Relaxed point defects in Cs4SnSe4 (P-43n)

Each is one defect in a periodic cell, named by the atoms that it adds and removes. Nearby atoms may have rearranged, and its site needn't be the most stable one. Unless it was free, the lattice is the bulk crystal's, which may come from another functional.

Se in place of one Cs atom (Cs31Se33Sn8, charge +3), loosely relaxed in r2SCAN+rVV10:
72
Lattice="14.4666 0 0 0 14.4666 0 0 0 14.4666" pbc="T T T"
Sn 7.294 3.617 0.011
Sn 0.075 0.133 0.058
Cs 12.682 5.112 1.237
Cs 2 9.52 1.237
Se 9.014 4.973 1.29
Se 5.691 9.516 1.398
Se 8.725 12.226 1.48
Se 1.556 13.119 1.472
Se 13.061 1.495 1.582
Se 5.942 2.322 1.69
Cs 9.442 1.226 1.88
Cs 9.315 8.443 1.93
Cs 12.281 12.279 1.98
Cs 5.152 13.335 1.987
Cs 2.389 2.316 2.296
Cs 5.522 5.97 2.305
Se 12.927 8.75 2.273
Se 1.755 6.024 2.451
Sn 0.017 7.371 3.71
Cs 9.546 4.756 4.81
Cs 4.729 9.198 4.861
Cs 0.997 12.544 4.881
Se 10.867 14.097 4.851
Cs 13.291 2.252 5.009
Se 13.026 5.733 5.003
Cs 8.053 11.84 5.028
Se 8.262 8.125 5.286
Se 1.195 8.969 5.263
Se 4.674 12.706 5.609
Se 8.955 1.164 5.698
Se 2.048 1.561 5.922
Se 5.83 4.838 6.015
Cs 11.934 9.026 5.977
Cs 2.149 5.315 6.057
Se 6.406 2.524 6.202
Sn 3.592 14.438 7.022
Sn 7.294 6.861 7.195
Sn 10.623 14.406 7.371
Se 5.442 1.537 8.152
Se 5.638 8.254 8.437
Cs 12.493 5.245 8.492
Se 12.145 1.457 8.555
Se 8.955 5.674 8.596
Cs 2.214 9.431 8.585
Se 9.724 12.473 8.557
Cs 6.082 11.972 9.119
Se 2.723 13.375 9.122
Cs 8.611 2.341 9.449
Se 13.061 8.852 9.394
Cs 1.128 2.123 9.534
Se 1.518 5.765 9.517
Cs 9.46 9.134 9.537
Cs 13.53 12.46 9.6
Cs 4.96 4.925 9.684
Sn 0.023 7.324 10.85
Se 12.912 5.886 12.201
Se 1.542 8.805 12.222
Cs 9.252 5.981 12.297
Cs 5.216 8.472 12.269
Cs 9.482 13.169 12.398
Cs 12.243 2.314 12.459
Cs 2.282 12.32 12.47
Cs 5.019 1.237 12.612
Se 5.863 12.25 12.776
Se 8.612 2.147 12.879
Se 8.775 9.467 12.944
Se 13.077 13.152 13.023
Se 1.472 1.643 13.071
Se 5.705 5.036 13.112
Cs 12.482 9.495 13.234
Cs 2.015 5.219 13.368
Sn 7.24 10.878 14.399

Se in place of one Cs atom (Cs31Se33Sn8, charge -1), relaxed in r2SCAN+rVV10:
72
Lattice="14.4666 0 0 0 14.4666 0 0 0 14.4666" pbc="T T T"
Sn 7.129 10.83 0.044
Se 12.749 1.355 1.178
Cs 12.643 4.883 1.306
Cs 1.941 9.612 1.278
Se 8.905 4.988 1.353
Se 5.571 9.378 1.423
Se 5.921 2.207 1.508
Se 1.347 13.016 1.481
Se 8.512 12.22 1.635
Cs 9.37 1.214 1.97
Se 1.436 6.235 1.997
Cs 4.868 13.377 2
Cs 12.143 12.321 2.132
Cs 5.077 5.73 2.17
Cs 9.097 8.43 2.215
Se 12.756 8.799 2.367
Se 1.771 3.984 2.591
Sn 14.322 7.41 3.738
Cs 13.56 1.964 4.646
Cs 9.451 5.003 4.992
Se 13.066 5.668 5.019
Cs 5.056 9.403 5.027
Cs 1.31 12.552 5.025
Cs 5.883 2.173 5.139
Se 1.391 8.874 5.093
Cs 8.515 12.273 5.259
Se 9.448 1.412 5.594
Se 12.306 12.94 5.701
Se 5.081 12.967 5.702
Se 5.818 5.768 5.766
Se 8.717 8.704 5.811
Se 2.354 1.514 5.865
Cs 2.215 5.201 5.937
Cs 12.227 9.34 6.168
Sn 10.932 0.046 7.119
Sn 7.273 7.211 7.248
Sn 3.697 14.392 7.282
Se 12.338 1.644 8.465
Cs 12.333 5.253 8.486
Cs 2.237 9.138 8.559
Se 8.761 5.758 8.68
Se 5.817 8.646 8.73
Se 2.316 12.786 8.674
Se 9.61 13.061 8.767
Se 5.094 1.324 8.87
Cs 8.53 2.169 9.138
Cs 1.297 1.965 9.323
Cs 6.107 12.23 9.26
Cs 5.08 4.952 9.432
Cs 13.278 12.535 9.411
Se 1.476 5.61 9.491
Cs 9.459 9.436 9.495
Se 13.109 8.759 9.589
Sn 0.058 7.122 10.947
Cs 12.24 2.085 12.098
Se 12.929 5.68 12.278
Cs 9.271 6.005 12.258
Cs 5.233 8.409 12.301
Cs 2.154 12.139 12.252
Se 1.611 8.497 12.382
Cs 4.981 1.232 12.556
Cs 9.427 13.201 12.55
Se 1.364 1.229 12.74
Se 8.683 2.236 12.78
Se 5.737 12.213 12.919
Se 5.708 4.988 13.012
Se 13.005 12.828 12.98
Se 8.759 9.482 13.089
Cs 12.475 9.308 13.281
Cs 1.996 4.663 13.361
Sn 7.309 3.602 14.412
Sn 14.427 14.426 14.397

Se in place of one Cs atom (Cs31Se33Sn8, charge -3), relaxed in r2SCAN+rVV10:
72
Lattice="14.4666 0 0 0 14.4666 0 0 0 14.4666" pbc="T T T"
Sn 7.071 10.881 0.113
Se 12.696 1.465 1.109
Cs 12.564 5.025 1.275
Se 8.94 5.106 1.283
Cs 2.027 9.543 1.277
Se 6.045 2.309 1.448
Se 5.621 9.275 1.425
Se 1.046 12.87 1.519
Se 8.486 12.265 1.666
Cs 9.348 1.238 1.973
Se 1.4 6.181 2.106
Cs 12.033 12.35 2.142
Cs 4.986 5.617 2.231
Cs 9.095 8.492 2.223
Se 12.68 8.859 2.337
Cs 4.089 14.231 2.523
Se 2.62 2.902 3.268
Sn 14.333 7.43 3.611
Cs 13.712 2.034 4.485
Cs 9.41 5.015 4.936
Se 12.956 5.764 4.963
Cs 5.014 9.423 5.008
Se 1.318 8.912 5.074
Cs 1.321 12.496 5.166
Cs 5.912 2.172 5.27
Cs 8.447 12.323 5.278
Se 2.53 1.564 5.434
Se 9.503 1.438 5.594
Se 12.31 12.907 5.685
Cs 2.132 5.202 5.766
Se 5.796 5.785 5.794
Se 8.695 8.732 5.819
Se 5.078 12.862 5.858
Cs 12.227 9.284 6.104
Sn 10.988 0.05 7.103
Sn 7.27 7.216 7.255
Sn 3.497 14.316 7.377
Se 12.469 1.612 8.406
Cs 12.339 5.209 8.399
Cs 2.251 8.993 8.514
Se 8.788 5.745 8.643
Se 5.852 8.627 8.785
Se 9.649 13.106 8.778
Se 5.088 1.301 8.959
Se 2.41 12.458 8.996
Cs 8.493 2.151 9.096
Cs 6.071 12.245 9.296
Cs 1.404 1.883 9.359
Cs 5.044 4.914 9.405
Cs 13.349 12.464 9.373
Se 1.421 5.518 9.49
Cs 9.447 9.497 9.475
Se 13.06 8.708 9.557
Sn 0.026 7.084 10.914
Cs 12.277 2.106 12.011
Cs 9.252 6.138 12.191
Se 12.882 5.681 12.261
Cs 5.221 8.477 12.312
Se 1.586 8.444 12.351
Cs 2.118 12.098 12.431
Cs 9.329 13.251 12.546
Cs 5.021 1.234 12.596
Se 8.771 2.342 12.705
Se 1.404 1.231 12.851
Se 12.898 12.928 12.908
Se 5.716 5.05 12.965
Se 5.673 12.226 12.982
Se 8.749 9.587 13.094
Cs 12.499 9.374 13.271
Cs 1.977 4.709 13.49
Sn 7.376 3.696 14.335
Sn 14.339 14.436 14.403

Se in place of one Cs atom (Cs31Se33Sn8, charge -2, atomic moments summing to 0.6 μB), loosely relaxed in r2SCAN+rVV10:
72
Lattice="14.4666 0 0 0 14.4666 0 0 0 14.4666" pbc="T T T"
Sn 7.068 10.912 0.09
Se 12.727 1.416 1.209
Cs 12.538 5.003 1.245
Cs 1.976 9.443 1.235
Se 8.893 5.114 1.318
Se 5.591 9.356 1.433
Se 1.133 12.814 1.442
Se 5.935 2.353 1.507
Se 8.424 12.325 1.673
Cs 9.333 1.286 1.983
Cs 12.061 12.298 2.121
Cs 4.55 13.693 2.086
Cs 5.024 5.719 2.238
Se 1.436 6.018 2.159
Cs 9.105 8.52 2.197
Se 12.723 8.762 2.251
Se 2.719 2.365 3.572
Sn 14.357 7.371 3.592
Cs 13.59 2.016 4.605
Cs 9.408 5.031 4.947
Se 12.971 5.749 4.972
Se 1.324 8.936 4.989
Cs 5 9.436 5.023
Cs 1.361 12.645 5.02
Cs 5.853 2.141 5.266
Cs 8.463 12.335 5.287
Se 9.496 1.454 5.608
Cs 2.162 5.188 5.724
Se 12.323 12.941 5.687
Se 5.785 5.786 5.785
Se 8.678 8.745 5.793
Se 5.047 12.961 5.79
Se 2.343 1.613 5.901
Cs 12.242 9.298 6.032
Sn 10.968 0.054 7.115
Sn 7.256 7.234 7.238
Sn 3.652 14.322 7.465
Cs 12.325 5.213 8.396
Cs 2.222 9.037 8.444
Se 12.41 1.605 8.479
Se 8.766 5.778 8.646
Se 5.821 8.651 8.754
Se 9.619 13.087 8.762
Se 2.359 12.566 8.88
Se 5.168 1.28 9.014
Cs 8.564 2.191 9.139
Cs 1.352 1.892 9.441
Cs 5.043 4.936 9.397
Se 1.424 5.542 9.442
Cs 9.474 9.466 9.446
Cs 6.121 12.203 9.359
Cs 13.299 12.472 9.365
Se 13.071 8.735 9.496
Sn 0.023 7.111 10.859
Cs 12.266 2.136 12.104
Se 12.881 5.724 12.227
Cs 9.23 6.126 12.22
Se 1.587 8.493 12.276
Cs 5.213 8.493 12.302
Cs 2.082 12.133 12.359
Cs 9.342 13.277 12.54
Cs 4.999 1.302 12.605
Se 8.718 2.333 12.77
Se 1.421 1.295 12.92
Se 12.913 12.979 12.903
Se 5.697 5.07 12.982
Se 5.627 12.291 13.018
Se 8.724 9.627 13.067
Cs 12.503 9.412 13.215
Cs 1.973 4.806 13.398
Sn 7.32 3.704 14.383
Sn 14.371 14.441 14.434

Cs in place of one Se atom (Cs33Se31Sn8, charge +1), relaxed in r2SCAN+rVV10:
72
Lattice="14.4666 0 0 0 14.4666 0 0 0 14.4666" pbc="T T T"
Sn 7.301 3.671 0.052
Se 12.964 1.516 1.205
Cs 12.556 5.103 1.246
Cs 2.04 9.45 1.278
Se 5.692 9.49 1.34
Se 8.883 5.03 1.489
Se 8.712 12.237 1.51
Se 1.423 13.033 1.528
Se 5.896 2.281 1.639
Cs 9.461 1.227 1.942
Cs 5.074 13.268 1.91
Cs 12.318 12.22 2.101
Cs 2.295 2.22 2.182
Cs 9.36 8.53 2.165
Se 13.07 8.664 2.171
Cs 5.429 6.086 2.277
Se 1.744 5.762 2.595
Sn 0.06 7.282 3.721
Cs 13.205 1.698 4.616
Se 12.855 5.824 4.953
Cs 5.144 9.756 4.95
Cs 9.497 5.039 5.051
Se 1.421 8.913 5.111
Cs 1.374 12.537 5.064
Cs 8.643 12.244 5.203
Cs 6.165 2.37 5.291
Se 9.595 1.457 5.617
Se 5.23 13.227 5.625
Se 2.443 1.652 5.715
Se 8.613 8.635 5.694
Se 12.342 12.896 5.75
Cs 12.173 9.282 5.98
Cs 3.256 6.055 6.143
Sn 6.936 6.952 6.828
Cs 0.31 3.963 6.952
Sn 10.994 0.04 7.182
Sn 3.78 0.096 7.203
Se 5.505 8.529 8.383
Se 12.465 1.654 8.499
Se 8.455 5.737 8.608
Cs 2.102 9.393 8.601
Se 2.398 12.972 8.62
Cs 11.873 5.463 8.656
Se 5.113 1.55 8.782
Se 9.64 13.081 8.777
Cs 6.108 12.196 9.13
Cs 8.61 2.187 9.21
Cs 9.176 9.319 9.233
Cs 13.318 12.431 9.346
Se 13.015 8.773 9.488
Se 1.59 5.716 9.556
Cs 1.461 1.791 9.724
Cs 5.136 5.043 9.697
Sn 0.032 7.237 10.87
Cs 12.318 2.181 12.143
Cs 5.282 8.529 12.103
Se 12.944 5.771 12.225
Cs 9.25 6.016 12.242
Se 1.552 8.677 12.292
Cs 2.305 12.241 12.287
Cs 5.189 1.274 12.477
Cs 9.542 13.25 12.451
Se 5.899 12.268 12.81
Se 8.707 2.32 12.889
Se 13.167 13.013 12.877
Se 8.85 9.486 12.951
Se 1.661 1.471 13.126
Se 5.674 5.106 13.208
Cs 12.486 9.457 13.194
Cs 1.973 5.107 13.418
Sn 0.07 0.004 14.417
Sn 7.29 10.857 14.394

Cs in place of one Se atom (Cs33Se31Sn8, charge +3), loosely relaxed in r2SCAN+rVV10:
72
Lattice="14.4666 0 0 0 14.4666 0 0 0 14.4666" pbc="T T T"
Sn 0.144 0.095 0.038
Sn 7.351 10.786 0
Sn 7.307 3.518 0.11
Cs 12.508 5.254 1.196
Cs 2.826 2.596 1.318
Cs 2.142 9.375 1.265
Se 13.392 1.72 1.55
Se 8.878 4.978 1.452
Se 5.812 9.444 1.5
Se 8.769 12.211 1.538
Se 1.597 13.17 1.603
Se 6.178 1.969 1.748
Cs 5.188 13.118 1.832
Cs 9.668 1.174 1.865
Cs 9.386 8.468 2.217
Cs 12.295 12.342 2.155
Se 1.566 5.691 2.29
Cs 5.339 6.044 2.319
Se 13.176 8.887 2.386
Sn 0.101 7.219 3.685
Cs 1.086 0.898 4.333
Cs 12.247 2.483 4.817
Se 12.961 5.821 5.036
Cs 1.06 11.705 5.014
Cs 9.274 5.101 5.077
Cs 5.137 9.513 5.106
Cs 6.046 2.418 5.235
Se 1.725 8.454 5.158
Cs 8.386 12.23 5.183
Se 4.382 13.55 5.207
Se 9.179 1.242 5.721
Se 12.487 13.244 5.682
Se 8.664 8.661 5.817
Se 5.61 5.857 5.917
Cs 2.116 5.111 6.037
Cs 12.227 9.325 6.001
Sn 10.858 0.018 7.185
Sn 7.194 7.242 7.313
Sn 3.797 14.154 7.495
Se 12.163 1.724 8.522
Cs 12.189 5.409 8.488
Se 4.751 1.626 8.609
Cs 2.334 9.048 8.566
Se 8.608 5.692 8.714
Se 2.193 12.768 8.653
Se 9.616 12.912 8.718
Se 5.854 8.758 8.819
Cs 8.455 2.148 9.234
Se 13.176 8.952 9.415
Cs 1.072 2.032 9.476
Se 1.371 5.629 9.48
Cs 9.565 9.281 9.471
Cs 6.3 12.117 9.466
Cs 13.178 12.587 9.541
Cs 5.037 5.184 9.653
Sn 14.444 7.293 10.836
Se 12.774 5.931 12.168
Cs 12.274 2.295 12.273
Cs 9.104 5.957 12.302
Se 1.606 8.619 12.26
Cs 5.307 8.347 12.422
Cs 2.234 12.156 12.386
Cs 5.19 1.163 12.458
Cs 9.48 13.201 12.473
Se 1.558 1.353 12.819
Se 8.681 2.236 12.87
Se 5.853 12.155 12.921
Se 8.873 9.432 12.998
Cs 1.793 5.105 13.155
Se 13.046 13.124 13.153
Se 5.459 4.75 13.333
Cs 12.526 9.483 13.288

Cs in place of one Se atom (Cs33Se31Sn8, charge -1), loosely relaxed in r2SCAN+rVV10:
72
Lattice="14.4666 0 0 0 14.4666 0 0 0 14.4666" pbc="T T T"
Sn 7.29 3.616 0.034
Sn 7.399 10.799 -0.001
Cs 2.108 9.367 1.221
Se 13.054 1.48 1.3
Se 8.911 4.987 1.386
Cs 12.729 5.205 1.381
Se 5.805 9.425 1.372
Se 1.58 13.053 1.394
Se 8.79 12.192 1.601
Se 5.915 2.221 1.653
Cs 9.514 1.238 1.975
Cs 5.134 13.166 1.995
Cs 2.284 2.22 2.205
Cs 5.372 6.064 2.2
Cs 12.456 12.176 2.162
Cs 9.558 8.388 2.288
Se 13.254 8.707 2.297
Se 1.836 5.734 2.661
Sn 0.266 7.402 4.109
Se 2.114 9.431 4.707
Cs 12.853 1.824 4.752
Se 12.154 5.379 4.766
Cs 8.977 4.82 5.023
Cs 5.464 9.929 4.955
Cs 1.259 12.735 5.018
Cs 5.999 2.295 5.302
Cs 8.64 12.163 5.267
Se 9.352 1.258 5.703
Se 5.222 13.295 5.736
Se 2.35 1.625 5.8
Se 8.664 8.555 5.808
Se 12.221 12.808 5.819
Cs 12.139 8.994 5.867
Cs 3.393 6.568 6.05
Cs 0.493 4.434 6.16
Sn 6.931 6.983 6.993
Sn 3.713 0.115 7.3
Sn 10.872 14.413 7.255
Cs 11.898 5.354 8.379
Cs 2.067 9.49 8.356
Se 12.31 1.603 8.533
Se 5.562 8.66 8.508
Se 2.322 13.041 8.735
Se 8.416 5.742 8.781
Se 5.046 1.586 8.874
Se 9.555 13.011 8.898
Cs 8.541 2.19 9.247
Se 1.456 5.743 9.208
Cs 6.052 12.249 9.216
Cs 9.258 9.283 9.297
Se 12.995 8.791 9.407
Cs 13.28 12.428 9.372
Cs 1.274 2.06 9.479
Cs 4.988 5.124 9.712
Sn 0.039 7.219 10.702
Se 13.013 5.752 12.134
Se 1.651 8.599 12.108
Cs 12.305 2.216 12.215
Cs 5.353 8.525 12.168
Cs 9.314 5.96 12.284
Cs 2.328 12.204 12.289
Cs 5.1 1.213 12.532
Cs 9.575 13.199 12.523
Se 8.657 2.21 12.894
Se 5.972 12.225 12.901
Se 13.172 12.989 12.919
Se 1.558 1.535 12.972
Se 8.964 9.443 13.016
Se 5.647 5.017 13.164
Cs 12.636 9.363 13.264
Cs 1.924 5.155 13.498
Sn 0.114 0.022 14.391

Cs in place of one Se atom (Cs33Se31Sn8, charge +2, atomic moments summing to 0.5 μB), relaxed in r2SCAN+rVV10:
72
Lattice="14.4666 0 0 0 14.4666 0 0 0 14.4666" pbc="T T T"
Sn 7.31 3.658 0.038
Se 12.967 1.515 1.216
Cs 12.564 5.096 1.255
Cs 2.032 9.466 1.258
Se 5.695 9.5 1.336
Se 8.88 5.043 1.468
Se 8.717 12.225 1.511
Se 1.45 13.047 1.526
Se 5.897 2.282 1.617
Cs 9.464 1.217 1.913
Cs 5.075 13.274 1.887
Cs 5.372 6.099 2.133
Cs 9.359 8.536 2.1
Cs 12.331 12.223 2.095
Cs 2.303 2.223 2.181
Se 13.062 8.66 2.186
Se 1.761 5.783 2.579
Sn 0.074 7.284 3.714
Cs 13.188 1.659 4.601
Cs 5.091 9.802 4.886
Cs 9.559 5.001 4.998
Se 12.892 5.829 4.983
Se 1.43 8.936 5.096
Cs 1.357 12.552 5.056
Cs 6.164 2.206 5.228
Cs 8.638 12.308 5.166
Se 9.594 1.437 5.613
Se 5.215 13.197 5.636
Se 2.44 1.621 5.704
Se 8.603 8.642 5.664
Se 12.322 12.881 5.754
Cs 12.247 9.291 5.97
Cs 3.209 6.094 6.107
Cs 0.285 3.87 6.978
Sn 7.095 7.154 7.041
Sn 10.986 0.025 7.19
Sn 3.759 0.077 7.209
Se 5.429 8.511 8.372
Se 12.427 1.643 8.522
Se 8.433 5.69 8.61
Cs 2.031 9.413 8.591
Se 2.39 12.948 8.622
Cs 11.905 5.455 8.67
Se 5.104 1.519 8.796
Se 9.615 13.07 8.778
Cs 8.59 2.122 9.222
Cs 6.095 12.265 9.16
Cs 9.353 9.44 9.34
Cs 13.323 12.463 9.364
Se 1.554 5.734 9.503
Se 13.003 8.786 9.486
Cs 5.059 4.986 9.746
Cs 1.463 1.744 9.757
Sn 0.026 7.243 10.864
Cs 12.327 2.19 12.169
Se 12.943 5.778 12.22
Cs 5.252 8.533 12.164
Cs 9.259 6.014 12.304
Se 1.568 8.673 12.266
Cs 2.309 12.246 12.309
Cs 5.182 1.261 12.51
Cs 9.551 13.261 12.474
Se 5.898 12.266 12.808
Se 8.708 2.312 12.879
Se 8.839 9.476 12.942
Se 13.174 13.024 12.888
Se 1.667 1.488 13.139
Se 5.691 5.093 13.177
Cs 12.509 9.466 13.202
Cs 1.967 5.105 13.4
Sn 0.082 0.013 14.427
Sn 7.291 10.866 14.388

Sn in place of one Se atom (Cs32Se31Sn9, charge -2), relaxed in r2SCAN+rVV10:
72
Lattice="14.4666 0 0 0 14.4666 0 0 0 14.4666" pbc="T T T"
Sn 7.206 3.609 -0.001
Sn 7.192 10.845 0.073
Cs 12.444 5.056 1.203
Cs 1.979 9.51 1.201
Se 12.907 1.472 1.365
Se 8.783 5.025 1.416
Se 1.411 13.033 1.432
Se 5.646 9.412 1.479
Se 5.789 2.249 1.609
Se 8.637 12.226 1.63
Cs 9.377 1.245 2.015
Cs 2.113 2.368 2.002
Se 1.509 5.953 2.106
Se 12.804 8.723 2.129
Cs 5.181 5.905 2.243
Cs 9.183 8.466 2.243
Cs 12.277 12.306 2.238
Cs 4.958 13.278 2.193
Sn 14.397 7.339 3.53
Se 12.965 5.754 4.91
Se 1.324 8.972 4.9
Cs 13.135 2.053 4.963
Cs 9.405 4.978 5.028
Cs 5.025 9.409 5.081
Cs 1.354 12.594 5.102
Cs 6.102 2.123 5.315
Cs 8.52 12.245 5.304
Sn 2.297 1.87 5.616
Se 9.488 1.366 5.698
Se 5.808 5.734 5.775
Se 8.706 8.67 5.817
Se 5.133 12.866 5.822
Se 12.296 12.866 5.81
Cs 2.178 5.571 5.951
Cs 12.246 9.254 5.984
Sn 3.645 0.065 7.213
Sn 7.249 7.177 7.264
Sn 10.914 14.422 7.256
Cs 12.343 5.196 8.402
Cs 2.211 9.228 8.443
Se 12.277 1.555 8.673
Se 8.75 5.713 8.688
Se 5.777 8.588 8.756
Se 2.383 12.789 8.755
Se 9.561 12.972 8.849
Se 5.203 1.195 9.002
Cs 8.54 2.135 9.245
Cs 4.985 4.798 9.304
Cs 6.011 12.203 9.25
Cs 1.324 1.9 9.385
Se 13.032 8.811 9.423
Cs 13.366 12.498 9.402
Se 1.407 5.628 9.453
Cs 9.428 9.404 9.459
Sn 14.459 7.235 10.822
Cs 12.261 2.21 12.205
Se 12.845 5.829 12.21
Se 1.563 8.675 12.222
Cs 9.17 5.988 12.26
Cs 5.231 8.466 12.296
Cs 2.205 12.28 12.265
Cs 5.004 1.213 12.545
Cs 9.381 13.212 12.499
Se 1.394 1.452 12.934
Se 8.679 2.232 12.911
Se 5.635 4.992 13.012
Se 5.763 12.227 12.989
Se 12.959 12.988 12.981
Cs 1.969 5.03 13.147
Se 8.771 9.471 13.087
Cs 12.453 9.442 13.152
Sn 14.419 0.002 14.425

Sn in place of one Cs atom (Cs31Se32Sn9, charge +3), relaxed in r2SCAN+rVV10:
72
Lattice="14.4666 0 0 0 14.4666 0 0 0 14.4666" pbc="T T T"
Sn 0.142 0.083 0.067
Sn 7.376 3.553 0.126
Cs 1.969 9.49 1.173
Cs 12.714 5.072 1.28
Se 5.665 9.43 1.325
Se 9.045 4.975 1.379
Se 8.677 12.155 1.474
Se 1.57 13.04 1.497
Se 13.135 1.462 1.579
Cs 5.115 13.251 1.709
Se 6.017 2.251 1.802
Cs 9.285 8.449 1.992
Cs 12.276 12.233 1.964
Cs 9.519 1.126 2.095
Se 12.91 8.661 2.21
Cs 5.482 5.913 2.26
Se 1.806 6.017 2.404
Cs 2.415 2.29 2.481
Sn 0.072 7.372 3.656
Cs 9.686 4.941 4.833
Cs 4.8 9.254 4.781
Se 5.194 0.393 4.946
Cs 13.002 2.157 5.041
Cs 0.766 12.73 4.953
Se 13.182 5.754 5.061
Se 1.266 9.112 5.063
Cs 8.157 12.156 5.05
Se 11.66 13.174 5.404
Se 8.298 8.202 5.454
Se 8.965 1.521 5.831
Se 5.984 4.645 5.764
Cs 12.054 9.213 5.902
Cs 2.334 5.544 6.089
Se 1.778 1.97 6.208
Sn 6.523 2.175 6.256
Sn 3.539 0.434 6.976
Sn 7.184 6.744 7.152
Sn 10.583 14.353 7.316
Se 2.696 12.861 8.117
Se 5.366 8.072 8.235
Se 5.42 1.462 8.519
Cs 12.33 5.242 8.468
Cs 2.046 9.241 8.488
Se 12.03 1.461 8.599
Se 8.707 5.581 8.719
Se 9.293 12.811 8.762
Cs 9.401 9.17 9.349
Cs 5.957 11.937 9.268
Se 12.985 8.793 9.413
Se 1.407 5.661 9.508
Cs 13.268 12.439 9.451
Cs 0.905 2.077 9.674
Cs 8.678 2.186 9.673
Cs 4.897 4.866 9.713
Sn 14.44 7.255 10.853
Se 12.896 5.833 12.247
Cs 5.208 8.345 12.246
Se 1.541 8.744 12.168
Cs 9.268 5.944 12.33
Cs 2.244 12.297 12.304
Cs 12.276 2.273 12.513
Cs 9.544 13.132 12.474
Cs 5.126 1.255 12.705
Se 5.831 12.203 12.775
Se 8.767 9.432 12.868
Se 13.164 13.134 12.969
Se 1.607 1.574 13.124
Se 8.741 2.059 13.08
Se 5.773 4.915 13.153
Cs 12.47 9.472 13.203
Cs 2.009 5.162 13.368
Sn 7.237 10.793 14.354

Sn in place of one Cs atom (Cs31Se32Sn9, charge +1), relaxed in r2SCAN+rVV10:
72
Lattice="14.4666 0 0 0 14.4666 0 0 0 14.4666" pbc="T T T"
Sn 7.263 3.59 0.046
Cs 12.527 5.082 1.236
Cs 2.009 9.435 1.216
Se 13.037 1.484 1.422
Se 8.869 4.982 1.42
Se 5.672 9.427 1.416
Se 1.486 13.037 1.424
Se 5.885 2.205 1.648
Se 8.644 12.222 1.57
Cs 5.057 13.242 1.911
Cs 9.42 1.221 2.052
Cs 12.25 12.273 2.052
Cs 2.301 2.234 2.208
Cs 9.253 8.442 2.162
Se 12.926 8.707 2.232
Se 1.615 5.852 2.263
Cs 5.314 5.889 2.299
Sn 0.02 7.273 3.621
Cs 13.14 2.068 4.966
Cs 9.366 4.936 5.025
Se 13.04 5.703 4.989
Se 1.416 8.869 5.019
Cs 5.035 9.324 4.99
Cs 1.07 12.516 4.961
Cs 8.504 12.064 5.185
Se 5.243 13.439 5.565
Se 8.67 8.569 5.734
Se 12.032 13.047 5.652
Se 8.961 1.327 5.791
Se 2.068 1.586 5.832
Sn 6.242 1.64 5.754
Se 5.834 5.554 5.878
Cs 2.249 5.264 5.963
Cs 12.226 9.229 5.964
Sn 3.55 0.083 7.143
Sn 7.217 7.158 7.249
Sn 10.676 14.439 7.26
Se 5.276 1.51 8.414
Cs 12.246 5.363 8.444
Se 12.071 1.661 8.508
Cs 2.19 9.189 8.477
Se 5.745 8.699 8.625
Se 2.373 12.918 8.614
Se 8.696 5.811 8.788
Se 9.461 12.965 8.867
Cs 6.008 12.243 9.213
Cs 1.064 2.029 9.414
Cs 8.564 2.323 9.411
Se 1.398 5.66 9.439
Se 13.066 8.857 9.449
Cs 13.235 12.513 9.37
Cs 5.006 5.07 9.487
Cs 9.423 9.365 9.455
Sn -0.001 7.251 10.836
Se 12.884 5.834 12.209
Se 1.593 8.663 12.205
Cs 12.246 2.245 12.282
Cs 9.225 5.994 12.339
Cs 5.276 8.429 12.259
Cs 2.218 12.242 12.271
Cs 5.08 1.24 12.518
Cs 9.455 13.198 12.531
Se 5.817 12.212 12.869
Se 13.059 13.06 12.931
Se 1.502 1.492 12.957
Se 8.684 2.18 12.958
Se 8.821 9.468 13.037
Se 5.677 4.948 13.073
Cs 1.987 5.078 13.248
Cs 12.502 9.454 13.206
Sn 0.042 0.043 14.426
Sn 7.23 10.825 14.461

Sn in place of one Cs atom (Cs31Se32Sn9, charge +2, atomic moments summing to 0.6 μB), relaxed in r2SCAN+rVV10:
72
Lattice="14.4666 0 0 0 14.4666 0 0 0 14.4666" pbc="T T T"
Sn 0.102 0.045 0.02
Sn 7.322 3.558 0.129
Cs 1.99 9.439 1.201
Cs 12.635 5.068 1.276
Se 5.663 9.427 1.317
Se 8.978 4.976 1.402
Se 13.094 1.459 1.506
Se 8.661 12.183 1.487
Se 1.51 12.997 1.466
Cs 5.081 13.25 1.733
Se 5.98 2.247 1.84
Cs 9.284 8.451 2.035
Cs 12.271 12.243 2.023
Cs 9.494 1.145 2.082
Se 12.923 8.676 2.234
Se 1.71 5.914 2.348
Cs 5.402 5.919 2.294
Cs 2.352 2.228 2.355
Sn 0.053 7.317 3.653
Cs 4.93 9.301 4.832
Cs 9.579 4.943 4.913
Cs 13.026 2.112 5.014
Se 13.12 5.727 5.047
Cs 0.964 12.638 4.987
Se 1.355 8.984 5.055
Cs 8.348 12.071 5.116
Se 5.198 13.981 5.305
Se 8.468 8.387 5.545
Se 11.862 13.088 5.575
Se 8.953 1.448 5.79
Sn 6.341 2.019 5.911
Se 5.962 4.99 5.869
Se 1.88 1.793 6.005
Cs 2.291 5.403 6.044
Cs 12.125 9.2 5.952
Sn 3.52 0.294 7.09
Sn 7.205 6.918 7.161
Sn 10.591 14.423 7.282
Se 5.313 1.611 8.422
Se 5.564 8.414 8.372
Cs 12.304 5.298 8.481
Cs 2.097 9.246 8.503
Se 2.46 12.993 8.501
Se 12.008 1.583 8.571
Se 8.735 5.761 8.765
Se 9.34 12.905 8.806
Cs 5.932 12.155 9.12
Cs 9.374 9.302 9.377
Cs 13.22 12.492 9.369
Cs 8.587 2.303 9.53
Se 1.411 5.656 9.487
Se 13.021 8.826 9.46
Cs 0.964 2.03 9.566
Cs 4.958 5.028 9.621
Sn 14.463 7.25 10.857
Cs 5.272 8.374 12.206
Se 1.59 8.682 12.201
Se 12.906 5.831 12.252
Cs 9.261 5.945 12.346
Cs 2.237 12.257 12.272
Cs 12.254 2.253 12.42
Cs 9.518 13.155 12.472
Cs 5.12 1.239 12.567
Se 5.856 12.187 12.751
Se 8.821 9.425 12.939
Se 13.123 13.102 12.94
Se 8.681 2.09 13.048
Se 1.589 1.515 13.075
Se 5.716 4.898 13.152
Cs 12.51 9.472 13.212
Cs 1.998 5.104 13.323
Sn 7.247 10.801 14.365
